Relaxed structures: F-43m TiPtSn(110) on Immm Na2PtO2(001)

3 cells of TiPtSn(110) on 6 of Na2PtO2(001), with [1-12] along [210]; the film is strained by +3.9% and +1.5% in the plane and −2.4% along its normal. The learned potential PET-MAD placed the film on the substrate, for up to three pairs of terminations. DFT then relaxed up to 6 Å on each side of the interface, with the rest of the substrate held and the rest of the film rigid, and the same atoms of each slab alone.

The interface (48 Na, 48 O, 57 Pt, 33 Sn and 33 Ti atoms), relaxed in r2SCAN+rVV10:
219
Lattice="6.2719 4.5388 0 -6.2719 9.0776 0 0 0 56" pbc="T T F"
Na -0.001 0.01 7.612
Na -3.137 4.548 7.612
Na -0.001 4.548 7.612
Na 3.135 4.548 7.612
Na -3.137 9.087 7.612
Na -0.001 9.087 7.612
O 0.005 2.278 7.782
O 3.141 2.278 7.782
O -3.131 6.817 7.782
O 0.005 6.817 7.782
O 3.141 6.817 7.782
O 0.005 11.356 7.782
Pt -1.564 2.269 9.082
Pt 1.572 2.269 9.082
Pt -4.7 6.808 9.082
Pt -1.564 6.808 9.082
Pt 1.572 6.808 9.082
Pt -1.564 11.346 9.082
O 0.005 2.271 10.414
O -3.131 6.81 10.414
O 0.005 6.81 10.414
O 3.141 6.81 10.414
O -3.131 11.349 10.414
O 0.005 11.349 10.414
Na -0.003 4.54 10.8
Na 3.133 4.54 10.8
Na 6.269 4.54 10.8
Na -3.139 9.079 10.8
Na -0.003 9.079 10.8
Na 3.133 9.079 10.8
Na -1.562 2.269 12.147
Na 1.574 2.269 12.147
Na -4.698 6.808 12.147
Na -1.562 6.808 12.147
Na 1.574 6.808 12.147
Na -1.562 11.346 12.147
O -1.568 4.539 12.502
O 1.568 4.539 12.502
O 4.704 4.539 12.502
O -4.704 9.078 12.502
O -1.568 9.078 12.502
O 1.568 9.078 12.502
Pt 0 0 13.827
Pt -3.136 4.539 13.827
Pt 0 4.539 13.827
Pt 3.136 4.539 13.827
Pt -3.136 9.078 13.827
Pt 0 9.078 13.827
O -1.568 4.539 15.151
O 1.568 4.539 15.151
O 4.704 4.539 15.151
O -4.704 9.078 15.151
O -1.568 9.078 15.151
O 1.568 9.078 15.151
Na -1.568 2.269 15.473
Na 1.568 2.269 15.473
Na -4.704 6.808 15.473
Na -1.568 6.808 15.473
Na 1.568 6.808 15.473
Na -1.568 11.347 15.473
Na 0 0 16.857
Na -3.136 4.539 16.857
Na 0 4.539 16.857
Na 3.136 4.539 16.857
Na -3.136 9.078 16.857
Na 0 9.078 16.857
O 0 2.269 17.178
O 3.136 2.269 17.178
O -3.136 6.808 17.178
O 0 6.808 17.178
O 3.136 6.808 17.178
O 0 11.347 17.178
Pt -1.568 2.269 18.502
Pt 1.568 2.269 18.502
Pt -4.704 6.808 18.502
Pt -1.568 6.808 18.502
Pt 1.568 6.808 18.502
Pt -1.568 11.347 18.502
O 0.013 2.241 19.824
O 3.133 2.269 19.834
O -3.141 6.833 19.812
O -0.002 6.806 19.808
O 3.134 6.78 19.808
O -0.01 11.372 19.824
Na 3.118 9.076 20.045
Na 0.068 4.54 20.108
Na -0.089 9.075 20.106
Na 3.173 4.533 20.179
Na -3.209 9.081 20.184
Na -0.002 13.612 20.269
Na -1.583 2.313 21.427
Na 1.565 11.284 21.505
Na 1.567 2.239 21.607
Na -1.581 6.824 21.568
Na 1.549 6.794 21.599
Na -1.571 11.381 21.575
O -1.536 4.558 21.676
O 1.507 9.025 21.663
O 1.701 4.512 21.879
O -1.753 9.131 21.885
O 4.814 4.623 22.134
O -4.838 8.983 22.152
Pt 3.113 9.053 22.951
Pt -0.008 4.625 23.067
Pt -0.03 9.015 23.053
Pt 3.1 4.669 23.325
Pt -3.14 8.983 23.352
Pt 6.262 4.541 23.531
Na -1.673 2.478 24.208
O -1.625 4.747 24.231
O 1.563 8.832 24.238
O 1.459 4.843 24.459
Na -4.347 6.48 24.53
O -1.477 8.947 24.455
Na -1.371 11.18 24.702
Na 1.336 2.499 24.836
O 4.568 4.798 24.817
O -4.629 8.811 24.872
Na -1.149 6.8 25.076
Na 1.777 7.037 25.578
Ti 4.246 5.017 26.687
Ti -4.345 8.462 26.77
Sn -1.194 3.589 26.876
Sn -3.082 11.324 27.123
Pt 1.525 4.412 27.229
Pt -2.708 6.032 27.342
Sn 1.006 10.033 27.255
Pt -0.496 12.203 27.303
Ti -0.491 5.573 28.719
Sn 2.25 6.173 29.1
Ti 1.066 3.037 29.215
Sn -2.163 7.823 29.16
Ti 3.058 9.037 29.239
Sn 0 0.196 29.269
Pt -1.511 2.412 29.319
Pt 0.507 8.326 29.293
Pt -3.694 9.942 29.304
Ti -1.065 10.635 29.269
Pt 1.572 4.682 31.294
Pt -2.579 6.159 31.304
Sn 1.07 9.986 31.348
Sn 3.14 2.445 31.374
Sn -1.02 3.955 31.398
Ti 4.186 5.379 31.357
Ti 0.015 6.916 31.359
Ti -4.189 8.409 31.356
Pt -0.516 12.192 31.37
Sn 0.011 0.143 33.474
Pt -1.557 2.37 33.474
Ti 1.053 3.13 33.474
Ti -3.128 4.643 33.474
Sn 2.102 6.194 33.474
Sn -2.079 7.707 33.474
Pt 0.533 8.422 33.474
Pt -3.648 9.935 33.474
Ti -1.038 10.694 33.474
Sn 3.147 2.412 35.605
Sn -1.034 3.925 35.605
Pt 1.579 4.639 35.606
Ti 4.189 5.399 35.606
Pt -2.603 6.152 35.606
Ti 0.008 6.912 35.606
Ti -4.174 8.425 35.606
Sn 1.057 9.977 35.605
Pt -0.512 12.204 35.606
Sn 0.011 0.143 37.737
Pt -1.557 2.37 37.737
Ti 1.053 3.13 37.737
Ti -3.128 4.643 37.737
Sn 2.102 6.194 37.737
Sn -2.079 7.707 37.737
Pt 0.533 8.422 37.737
Pt -3.648 9.935 37.737
Ti -1.038 10.694 37.737
Sn 3.147 2.412 39.869
Sn -1.034 3.925 39.869
Pt 1.579 4.639 39.869
Ti 4.189 5.399 39.869
Pt -2.603 6.152 39.869
Ti 0.008 6.912 39.869
Ti -4.174 8.425 39.869
Sn 1.057 9.977 39.869
Pt -0.512 12.204 39.869
Sn 0.011 0.143 42.001
Pt -1.557 2.37 42.001
Ti 1.053 3.13 42.001
Ti -3.128 4.643 42.001
Sn 2.102 6.194 42.001
Sn -2.079 7.707 42.001
Pt 0.533 8.422 42.001
Pt -3.648 9.935 42.001
Ti -1.038 10.694 42.001
Sn 3.143 2.406 44.135
Sn -1.038 3.919 44.135
Pt 1.575 4.636 44.116
Ti 4.186 5.393 44.104
Pt -2.606 6.149 44.116
Ti 0.004 6.906 44.104
Ti -4.177 8.419 44.104
Sn 1.053 9.97 44.135
Pt -0.515 12.2 44.116
Sn 0.014 0.169 46.197
Sn 2.105 6.22 46.197
Sn -2.076 7.733 46.197
Pt -1.571 2.35 46.257
Ti 1.042 3.108 46.275
Ti -3.139 4.621 46.275
Pt 0.52 8.402 46.257
Pt -3.662 9.915 46.257
Ti -1.049 10.673 46.275
Pt 1.553 4.593 48.203
Ti 4.128 5.228 48.203
Pt -2.628 6.106 48.203
Ti -0.054 6.741 48.203
Ti -4.235 8.254 48.203
Pt -0.538 12.157 48.203
Sn 3.114 2.348 48.498
Sn -1.067 3.861 48.498
Sn 1.023 9.913 48.498

The strained slab of F-43m TiPtSn(110) alone (33 Pt, 33 Sn and 33 Ti atoms), relaxed in r2SCAN+rVV10:
99
Lattice="6.2719 4.5388 0 -6.2719 9.0776 0 0 0 34.56" pbc="T T F"
Sn 3.025 2.275 6.496
Sn -1.156 3.788 6.496
Sn 0.934 9.839 6.496
Pt 1.484 4.587 6.832
Ti 4.061 5.218 6.785
Pt -2.697 6.1 6.832
Ti -0.12 6.731 6.785
Ti -4.301 8.244 6.785
Pt -0.606 12.152 6.832
Ti 0.964 3.045 8.727
Ti 3.054 9.097 8.727
Ti -1.127 10.609 8.727
Sn -0.059 0.119 8.831
Sn 2.032 6.17 8.831
Pt 4.623 6.815 8.757
Sn -2.15 7.683 8.831
Pt 0.442 8.328 8.757
Pt -3.739 9.841 8.757
Sn 3.065 2.349 10.878
Sn -1.116 3.863 10.878
Pt 1.496 4.57 10.91
Ti 4.1 5.312 10.904
Pt -2.685 6.083 10.91
Ti -0.081 6.825 10.904
Ti -4.263 8.338 10.904
Sn 0.975 9.914 10.878
Pt -0.595 12.134 10.91
Ti 0.972 3.067 13.018
Sn 6.203 4.619 13.017
Sn 2.022 6.132 13.017
Pt 4.634 6.846 13.018
Sn -2.16 7.645 13.017
Pt 0.453 8.359 13.018
Ti 3.063 9.119 13.018
Pt -3.728 9.872 13.018
Ti -1.118 10.632 13.018
Sn 3.067 2.349 15.149
Sn -1.114 3.862 15.149
Pt 1.498 4.577 15.149
Ti 4.108 5.337 15.149
Pt -2.683 6.09 15.149
Ti -0.073 6.849 15.149
Ti -4.254 8.362 15.149
Sn 0.976 9.914 15.149
Pt -0.592 12.142 15.149
Ti 0.972 3.067 17.281
Sn 6.203 4.619 17.281
Sn 2.022 6.132 17.281
Pt 4.634 6.846 17.281
Sn -2.16 7.645 17.281
Pt 0.453 8.359 17.281
Ti 3.063 9.119 17.281
Pt -3.728 9.872 17.281
Ti -1.118 10.632 17.281
Sn 3.067 2.349 19.413
Sn -1.114 3.862 19.413
Pt 1.498 4.577 19.413
Ti 4.108 5.337 19.413
Pt -2.683 6.09 19.413
Ti -0.073 6.849 19.413
Ti -4.254 8.362 19.413
Sn 0.976 9.914 19.413
Pt -0.592 12.142 19.413
Ti 0.972 3.067 21.545
Sn 6.203 4.619 21.544
Sn 2.022 6.132 21.544
Pt 4.634 6.846 21.545
Sn -2.16 7.645 21.544
Pt 0.453 8.359 21.545
Ti 3.063 9.119 21.545
Pt -3.728 9.872 21.545
Ti -1.118 10.632 21.545
Ti 4.105 5.33 23.647
Ti -0.076 6.843 23.647
Ti -4.257 8.356 23.647
Sn 3.063 2.343 23.679
Sn -1.119 3.856 23.679
Pt 1.495 4.573 23.659
Pt -2.687 6.086 23.659
Sn 0.972 9.908 23.679
Pt -0.596 12.138 23.659
Sn -0.066 0.106 25.741
Sn 2.025 6.158 25.741
Sn -2.157 7.671 25.741
Ti 0.962 3.046 25.818
Pt 4.62 6.827 25.801
Pt 0.439 8.34 25.801
Ti 3.052 9.098 25.818
Pt -3.742 9.853 25.801
Ti -1.129 10.611 25.818
Pt 1.473 4.53 27.746
Ti 4.047 5.165 27.747
Pt -2.709 6.043 27.746
Ti -0.134 6.678 27.747
Ti -4.315 8.191 27.747
Pt -0.618 12.095 27.746
Sn 3.033 2.285 28.042
Sn -1.148 3.798 28.042
Sn 0.943 9.85 28.042
